Relaxed crystal structures

Ba2TiO4 (P21/c), relaxed in r2SCAN+U:
{"group": "P2_1/n", "cell": {"a": 6.158, "b": 7.686, "c": 10.567, "beta": 93.77}, "sites": [["Ba", "4e", 0.2683, 0.3405, 0.5737], ["Ba", "4e", 0.2761, 0.9983, 0.3001], ["Ti", "4e", 0.2388, 0.7807, 0.583], ["O", "4e", 0.2866, 0.0096, 0.5645], ["O", "4e", 0.0222, 0.7416, 0.6894], ["O", "4e", 0.4947, 0.6758, 0.6374], ["O", "4e", 0.1673, 0.6805, 0.4286]]}

TlTiO(AsO4) (Pna21), relaxed in r2SCAN+U:
{"group": "Pna2_1", "cell": {"a": 13.257, "b": 6.669, "c": 10.766}, "sites": [["Tl", "4a", 0.3819, 0.7875, 0.67], ["Tl", "4a", 0.1041, 0.7015, 0.9286], ["Ti", "4a", 0.3703, 0.5076, 0.995], ["Ti", "4a", 0.2426, 0.2674, 0.7497], ["As", "4a", 0.4962, 0.3317, 0.7402], ["As", "4a", 0.1813, 0.5117, 0.4899], ["O", "4a", 0.485, 0.501, 0.8543], ["O", "4a", 0.5065, 0.4554, 0.6035], ["O", "4a", 0.3909, 0.1898, 0.7265], ["O", "4a", 0.5961, 0.1779, 0.7635], ["O", "4a", 0.2215, 0.9551, 0.3655], ["O", "4a", 0.215, 0.0651, 0.6167], ["O", "4a", 0.112, 0.3094, 0.4513], ["O", "4a", 0.1075, 0.7113, 0.519], ["O", "4a", 0.2644, 0.5492, 0.3723], ["O", "4a", 0.2552, 0.4691, 0.6153]]}

TlTiVO5 (Pna21), relaxed in r2SCAN+U:
{"group": "Pna2_1", "cell": {"a": 13.378, "b": 6.702, "c": 10.884}, "sites": [["Tl", "4a", 0.3755, 0.784, 0.67], ["Tl", "4a", 0.1032, 0.7057, 0.9199], ["Ti", "4a", 0.3687, 0.5082, 0.9837], ["Ti", "4a", 0.243, 0.2741, 0.7369], ["V", "4a", 0.4979, 0.3264, 0.7258], ["V", "4a", 0.1839, 0.512, 0.4756], ["O", "4a", 0.4846, 0.4943, 0.8394], ["O", "4a", 0.5092, 0.4529, 0.5896], ["O", "4a", 0.39, 0.1908, 0.7153], ["O", "4a", 0.6014, 0.1736, 0.7485], ["O", "4a", 0.2204, 0.9636, 0.3489], ["O", "4a", 0.2173, 0.0622, 0.6014], ["O", "4a", 0.1142, 0.3065, 0.4412], ["O", "4a", 0.1127, 0.7169, 0.5053], ["O", "4a", 0.2644, 0.5533, 0.3558], ["O", "4a", 0.2595, 0.461, 0.5988]]}

TlAlTiSiO6 (I41/a), relaxed in r2SCAN+U:
{"group": "I4_1/a", "origin": 2, "cell": {"a": 13.353, "c": 14.423}, "sites": [["Tl", "16f", 0.3821, 0.3596, 0.1314], ["Si", "16f", 0.0529, 0.3891, 0.1656], ["Al", "16f", 0.1559, 0.6003, 0.116], ["Ti", "16f", 0.3882, 0.6337, 0.0761], ["O", "16f", 0.1154, 0.3169, 0.0947], ["O", "16f", 0.0727, 0.5029, 0.1365], ["O", "16f", 0.1424, 0.6833, 0.2107], ["O", "16f", 0.1141, 0.6692, 0.0214], ["O", "16f", 0.2794, 0.5595, 0.1003], ["O", "16f", 0.4829, 0.606, 0.1645]]}

Tl2Ti2GeMoO10 (Pna21), relaxed in r2SCAN+U:
{"group": "Pna2_1", "cell": {"a": 13.892, "b": 6.626, "c": 10.952}, "sites": [["Tl", "4a", 0.3537, 0.7696, 0.67], ["Tl", "4a", 0.1126, 0.7089, 0.9116], ["Ti", "4a", 0.3622, 0.4961, 0.9734], ["Ti", "4a", 0.2509, 0.2609, 0.72], ["Mo", "4a", 0.5058, 0.3206, 0.7214], ["Ge", "4a", 0.183, 0.4969, 0.4635], ["O", "4a", 0.4928, 0.4764, 0.8485], ["O", "4a", 0.5191, 0.4774, 0.5941], ["O", "4a", 0.3976, 0.1821, 0.6983], ["O", "4a", 0.6107, 0.1657, 0.7367], ["O", "4a", 0.2135, 0.9544, 0.3321], ["O", "4a", 0.2238, 0.0506, 0.5885], ["O", "4a", 0.1114, 0.2851, 0.4346], ["O", "4a", 0.1167, 0.7123, 0.4953], ["O", "4a", 0.256, 0.538, 0.3325], ["O", "4a", 0.2646, 0.4436, 0.5829]]}

TlAgTi2V2O10 (Pna21), relaxed in r2SCAN+U:
{"group": "Pna2_1", "cell": {"a": 13.296, "b": 6.562, "c": 10.94}, "sites": [["Ag", "4a", 0.3088, 0.7888, 0.69], ["Tl", "4a", 0.0929, 0.6847, 0.9026], ["Ti", "4a", 0.3706, 0.5087, 0.9706], ["Ti", "4a", 0.2397, 0.275, 0.7265], ["V", "4a", 0.4923, 0.3229, 0.7089], ["V", "4a", 0.1895, 0.516, 0.4639], ["O", "4a", 0.4806, 0.4971, 0.8203], ["O", "4a", 0.5065, 0.4415, 0.5702], ["O", "4a", 0.3851, 0.1774, 0.7043], ["O", "4a", 0.5981, 0.17, 0.7323], ["O", "4a", 0.2235, 0.9687, 0.3374], ["O", "4a", 0.2151, 0.0529, 0.5931], ["O", "4a", 0.121, 0.307, 0.4259], ["O", "4a", 0.1113, 0.7161, 0.488], ["O", "4a", 0.2739, 0.5569, 0.3477], ["O", "4a", 0.2607, 0.4771, 0.5927]]}

Cs2CdTiO4 (Pca21), relaxed in r2SCAN+U:
{"group": "Pca2_1", "cell": {"a": 12.239, "b": 6.077, "c": 17.518}, "sites": [["Cs", "4a", 0.0103, 0.4999, 0.064], ["Cs", "4a", 0.9896, 0.0001, 0.9376], ["Cs", "4a", 0.2618, 0.5643, 0.1875], ["Cs", "4a", 0.7413, 0.9389, 0.8153], ["Cd", "4a", 0.9939, 0.4987, 0.8127], ["Cd", "4a", 0.257, 0.0459, 0.0638], ["Ti", "4a", 0.0037, 0.0016, 0.1893], ["Ti", "4a", 0.7369, 0.4571, 0.9378], ["O", "4a", 0.2872, 0.37, 0.0156], ["O", "4a", 0.7109, 0.179, 0.9728], ["O", "4a", 0.412, 0.9266, 0.111], ["O", "4a", 0.6083, 0.5757, 0.9042], ["O", "4a", 0.973, 0.1693, 0.2731], ["O", "4a", 0.0185, 0.2859, 0.7147], ["O", "4a", 0.1447, 0.0504, 0.1592], ["O", "4a", 0.8311, 0.4445, 0.8573]]}

KTlTi2V2O10 (Pna21), relaxed in r2SCAN+U:
{"group": "Pna2_1", "cell": {"a": 13.358, "b": 6.662, "c": 10.908}, "sites": [["K", "4a", 0.3689, 0.7756, 0.675], ["Tl", "4a", 0.1024, 0.708, 0.9155], ["Ti", "4a", 0.3686, 0.4998, 0.9767], ["Ti", "4a", 0.2474, 0.2674, 0.7256], ["V", "4a", 0.5004, 0.3264, 0.7167], ["V", "4a", 0.1844, 0.5036, 0.4675], ["O", "4a", 0.4861, 0.4876, 0.8338], ["O", "4a", 0.51, 0.4646, 0.5846], ["O", "4a", 0.3945, 0.1828, 0.7028], ["O", "4a", 0.606, 0.1778, 0.7357], ["O", "4a", 0.2174, 0.9558, 0.3384], ["O", "4a", 0.2204, 0.0523, 0.5906], ["O", "4a", 0.1132, 0.2981, 0.4356], ["O", "4a", 0.1124, 0.7074, 0.4986], ["O", "4a", 0.2604, 0.5435, 0.3433], ["O", "4a", 0.2643, 0.4548, 0.5869]]}

TlTiVO5 (Pnma), relaxed in r2SCAN+U:
{"group": "Pnma", "cell": {"a": 6.175, "b": 3.711, "c": 18.695}, "sites": [["Tl", "4c", 0.7238, 0.75, 0.1876], ["Ti", "4c", 0.8016, 0.25, 0.0271], ["V", "4c", 0.2566, 0.25, 0.109], ["O", "4c", 0.1475, 0.25, 0.9923], ["O", "4c", 0.7444, 0.25, 0.9174], ["O", "4c", 0.9634, 0.25, 0.1168], ["O", "4c", 0.5461, 0.25, 0.07], ["O", "4c", 0.3252, 0.25, 0.1927]]}

TlTiVO5 (P212121), relaxed in r2SCAN+U:
{"group": "P2_12_12_1", "cell": {"a": 6.139, "b": 3.749, "c": 18.687}, "sites": [["Tl", "4a", 0.7318, 0.7467, 0.4402], ["Ti", "4a", 0.8075, 0.2257, 0.2788], ["V", "4a", 0.2634, 0.2734, 0.3585], ["O", "4a", 0.1484, 0.2256, 0.2425], ["O", "4a", 0.7448, 0.2267, 0.1668], ["O", "4a", 0.9645, 0.2225, 0.3669], ["O", "4a", 0.5459, 0.2149, 0.3195], ["O", "4a", 0.3308, 0.2638, 0.4428]]}
